Relaxed crystal structures

BaCuScSe3 (Cmcm), relaxed in HSE06:
{"group": "Cmcm", "cell": {"a": 4.068, "b": 13.923, "c": 10.239}, "sites": [["Ba", "4c", 0, 0.2512, 0.25], ["Sc", "4a", 0, 0, 0], ["Cu", "4c", 0, 0.5315, 0.25], ["Se", "4c", 0, 0.9324, 0.25], ["Se", "8f", 0, 0.3712, 0.5521]]}

NaCuZrS3 (Cmcm), relaxed in HSE06:
{"group": "Cmcm", "cell": {"a": 3.707, "b": 13.065, "c": 9.77}, "sites": [["Na", "4c", 0, 0.2513, 0.25], ["Zr", "4a", 0, 0, 0], ["Cu", "4c", 0, 0.531, 0.25], ["S", "4c", 0, 0.9236, 0.25], ["S", "8f", 0, 0.3705, 0.5572]]}

CsCuZrSe3 (Cmcm), relaxed in HSE06:
{"group": "Cmcm", "cell": {"a": 3.939, "b": 16.154, "c": 10.251}, "sites": [["Cs", "4c", 0, 0.2547, 0.25], ["Zr", "4a", 0, 0, 0], ["Cu", "4c", 0, 0.5322, 0.25], ["Se", "4c", 0, 0.9416, 0.25], ["Se", "8f", 0, 0.3886, 0.5498]]}

SrLuCuTe3 (Cmcm), relaxed in HSE06:
{"group": "Cmcm", "cell": {"a": 4.318, "b": 14.518, "c": 11.227}, "sites": [["Sr", "4c", 0, 0.2439, 0.25], ["Lu", "4a", 0, 0, 0], ["Cu", "4c", 0, 0.5287, 0.25], ["Te", "4c", 0, 0.9206, 0.25], ["Te", "8f", 0, 0.3614, 0.5619]]}

SrLuCuTe3 (Pnma), relaxed in HSE06:
{"group": "Pnma", "cell": {"a": 11.255, "b": 4.318, "c": 14.493}, "sites": [["Sr", "4c", 0.7673, 0.25, -0.0056], ["Lu", "4c", 0.0168, 0.25, 0.7467], ["Cu", "4c", 0.2413, 0.25, 0.2215], ["Te", "4c", 0.0485, 0.25, 0.1147], ["Te", "4c", 0.4237, 0.25, 0.1085], ["Te", "4c", 0.2643, 0.25, 0.8295]]}

SrLuCuTe3 (Pnma), relaxed in HSE06:
{"group": "Pnma", "cell": {"a": 14.592, "b": 4.31, "c": 11.544}, "sites": [["Sr", "4c", 0.2173, 0.25, 0.4552], ["Lu", "4c", 0.0122, 0.25, 0.1695], ["Cu", "4c", 0.9936, 0.25, 0.5819], ["Te", "4c", 0.8981, 0.25, 0.3831], ["Te", "4c", 0.8606, 0.25, 0.7463], ["Te", "4c", 0.1094, 0.25, 0.9362]]}
